Relaxed structures: Fm-3m CoSi2(111) on F-43m BAs(110)

5 cells of CoSi2(111) on 4 of BAs(110), with [1-21] along [1-10]; the film is strained by +4.0% and +1.9% in the plane and −1.7% along its normal. The learned potential PET-MAD placed the film on the substrate, for up to three pairs of terminations. DFT then relaxed up to 6 Å on each side of the interface, with the rest of the substrate held and the rest of the film rigid, and the same atoms of each slab alone.

The interface (56 As, 56 B, 20 Co and 40 Si atoms), relaxed in r2SCAN+rVV10:
172
Lattice="-6.7606 0 0 -3.3803 -9.5609 0 0 0 48" pbc="T T F"
As -6.764 -8.444 6.882
As -3.384 -8.444 6.882
As -6.764 -3.664 6.882
As -3.384 -3.664 6.882
B -8.454 -7.442 7.408
B -5.073 -7.442 7.408
B -5.073 -2.662 7.408
B -1.693 -2.662 7.408
As -8.451 -5.95 8.723
As -5.071 -5.95 8.723
B -6.762 -4.785 8.708
B -3.381 -4.785 8.708
As -5.071 -1.169 8.723
As -1.69 -1.169 8.723
B -3.381 -0.005 8.708
B -0.001 -0.005 8.708
As -6.758 -8.373 10.409
As -3.378 -8.373 10.409
B -8.448 -7.178 10.426
B -5.068 -7.178 10.426
As -6.758 -3.592 10.409
As -3.378 -3.592 10.409
B -5.068 -2.397 10.426
B -1.688 -2.397 10.426
As -8.451 -5.976 12.101
As -5.07 -5.976 12.101
B -6.761 -4.78 12.101
B -3.38 -4.78 12.101
As -5.07 -1.195 12.101
As -1.69 -1.195 12.101
B -3.38 0 12.101
B 0 0 12.101
As -6.761 -8.366 13.791
As -3.38 -8.366 13.791
B -8.451 -7.171 13.791
B -5.07 -7.171 13.791
As -6.761 -3.585 13.791
As -3.38 -3.585 13.791
B -5.07 -2.39 13.791
B -1.69 -2.39 13.791
As -8.451 -5.976 15.482
As -5.07 -5.976 15.482
B -6.761 -4.78 15.482
B -3.38 -4.78 15.482
As -5.07 -1.195 15.482
As -1.69 -1.195 15.482
B -3.38 0 15.482
B 0 0 15.482
As -6.761 -8.366 17.172
As -3.38 -8.366 17.172
B -8.451 -7.171 17.172
B -5.07 -7.171 17.172
As -6.761 -3.585 17.172
As -3.38 -3.585 17.172
B -5.07 -2.39 17.172
B -1.69 -2.39 17.172
As -8.451 -5.976 18.862
As -5.07 -5.976 18.862
B -6.761 -4.78 18.862
B -3.38 -4.78 18.862
As -5.07 -1.195 18.862
As -1.69 -1.195 18.862
B -3.38 0 18.862
B 0 0 18.862
As -6.761 -8.366 20.552
As -3.38 -8.366 20.552
B -8.451 -7.171 20.552
B -5.07 -7.171 20.552
As -6.761 -3.585 20.552
As -3.38 -3.585 20.552
B -5.07 -2.39 20.552
B -1.69 -2.39 20.552
As -8.451 -5.976 22.242
As -5.07 -5.976 22.242
B -6.761 -4.78 22.242
B -3.38 -4.78 22.242
As -5.07 -1.195 22.242
As -1.69 -1.195 22.242
B -3.38 0 22.242
B 0 0 22.242
As -6.761 -8.366 23.932
As -3.38 -8.366 23.932
B -8.451 -7.171 23.932
B -5.07 -7.171 23.932
As -6.761 -3.585 23.932
As -3.38 -3.585 23.932
B -5.07 -2.39 23.932
B -1.69 -2.39 23.932
As -8.449 -5.954 25.608
As -5.076 -5.956 25.619
B -6.762 -4.771 25.644
B -3.383 -4.773 25.617
As -5.073 -1.213 25.628
As -1.687 -1.211 25.635
B -6.759 -0.032 25.579
B -3.382 -0.002 25.63
As -3.391 -8.303 27.203
As -6.772 -8.332 27.301
B -8.466 -7.161 27.264
B -5.062 -7.163 27.283
As -3.388 -3.584 27.314
B -5.092 -2.434 27.31
B -1.678 -2.436 27.323
As -6.76 -3.644 27.406
B -6.794 -0.15 28.56
B -6.768 -9.534 28.939
As -5.11 -1.145 28.942
As -8.512 -6.009 28.992
B -3.335 -4.662 29.039
As -1.712 -1.173 28.989
As -4.952 -6.075 29.054
B -6.7 -4.96 29.055
Si -3.038 -3.491 30.832
Si -6.455 -8.975 30.851
Si -2.741 -7.208 31.022
Si -6.285 -5.053 31.054
Si -6.113 -1.424 31.15
Co -5.068 -7.078 31.294
Co -1.749 -1.487 31.318
Co -8.48 -5.265 31.693
Co -8.567 -9.04 31.932
Co -5.139 -3.306 31.899
Si -4.104 -9.068 32.043
Si -7.467 -3.284 32.217
Si -7.233 -7.119 32.295
Si -3.959 -5.261 32.283
Si -3.85 -1.394 32.305
Si -4.851 -7.149 33.72
Si -1.477 -1.411 33.725
Si -8.192 -5.25 33.902
Si -8.065 -9.069 34.041
Si -4.723 -3.323 34.034
Co -3.619 -9.062 34.327
Co -7.013 -3.295 34.47
Co -7.003 -7.133 34.57
Co -3.666 -5.287 34.555
Co -3.603 -1.425 34.596
Si -5.817 -9.05 35.258
Si -9.296 -7.176 35.262
Si -5.918 -5.227 35.27
Si -2.485 -3.348 35.276
Si -5.921 -1.389 35.269
Si -3.644 -9.048 36.838
Si -7.025 -7.136 36.838
Si -3.644 -5.223 36.838
Si -7.025 -3.311 36.838
Si -3.644 -1.399 36.838
Co -5.886 -9.049 37.548
Co -9.266 -7.137 37.548
Co -5.886 -5.225 37.548
Co -2.506 -3.313 37.548
Co -5.886 -1.4 37.548
Si -8.127 -9.047 38.271
Si -4.747 -7.135 38.271
Si -8.127 -5.223 38.271
Si -4.747 -3.311 38.271
Si -1.366 -1.399 38.271
Si -5.896 -9.054 39.854
Si -9.277 -7.142 39.854
Si -5.896 -5.23 39.854
Si -2.516 -3.318 39.854
Si -5.896 -1.406 39.854
Co -8.141 -9.057 40.554
Co -4.761 -7.145 40.554
Co -8.141 -5.233 40.554
Co -4.761 -3.321 40.554
Co -1.381 -1.408 40.554
Si -3.626 -9.053 41.141
Si -7.006 -7.141 41.141
Si -3.626 -5.229 41.141
Si -7.006 -3.317 41.141
Si -3.626 -1.405 41.141

The strained slab of Fm-3m CoSi2(111) alone (20 Co and 40 Si atoms), relaxed in r2SCAN+rVV10:
60
Lattice="-6.7606 0 0 -3.3803 -9.5609 0 0 0 24" pbc="T T F"
Si -5.64 -9.035 6.93
Si -9.02 -7.123 6.93
Si -5.64 -5.21 6.93
Si -2.26 -3.298 6.93
Si -5.64 -1.386 6.931
Co -7.886 -9.037 7.522
Co -4.505 -7.125 7.522
Co -7.886 -5.213 7.522
Co -4.505 -3.301 7.522
Co -1.125 -1.388 7.522
Si -3.37 -9.036 8.202
Si -6.75 -7.124 8.202
Si -3.37 -5.212 8.202
Si -6.75 -3.3 8.202
Si -3.37 -1.387 8.202
Si -7.885 -9.033 9.784
Si -4.504 -7.121 9.784
Si -7.885 -5.209 9.784
Si -4.504 -3.297 9.784
Si -1.124 -1.385 9.784
Co -3.373 -9.034 10.507
Co -6.753 -7.122 10.507
Co -3.373 -5.209 10.507
Co -6.753 -3.297 10.507
Co -3.373 -1.385 10.507
Si -5.617 -9.037 11.19
Si -8.998 -7.125 11.19
Si -5.617 -5.213 11.19
Si -2.237 -3.301 11.19
Si -5.617 -1.389 11.19
Si -3.353 -9.034 12.791
Si -6.733 -7.122 12.791
Si -3.353 -5.209 12.791
Si -6.733 -3.297 12.791
Si -3.353 -1.385 12.791
Co -5.594 -9.035 13.502
Co -8.975 -7.123 13.502
Co -5.594 -5.211 13.502
Co -2.214 -3.299 13.502
Co -5.594 -1.386 13.502
Si -7.835 -9.033 14.225
Si -4.455 -7.121 14.225
Si -7.835 -5.209 14.225
Si -4.455 -3.297 14.225
Si -1.075 -1.385 14.225
Si -5.605 -9.04 15.807
Si -8.985 -7.128 15.807
Si -5.605 -5.216 15.807
Si -2.224 -3.304 15.807
Si -5.605 -1.392 15.807
Co -7.85 -9.043 16.508
Co -4.469 -7.131 16.508
Co -7.85 -5.219 16.508
Co -4.469 -3.307 16.508
Co -1.089 -1.394 16.508
Si -3.334 -9.039 17.094
Si -6.714 -7.127 17.094
Si -3.334 -5.215 17.094
Si -6.715 -3.303 17.094
Si -3.334 -1.391 17.094
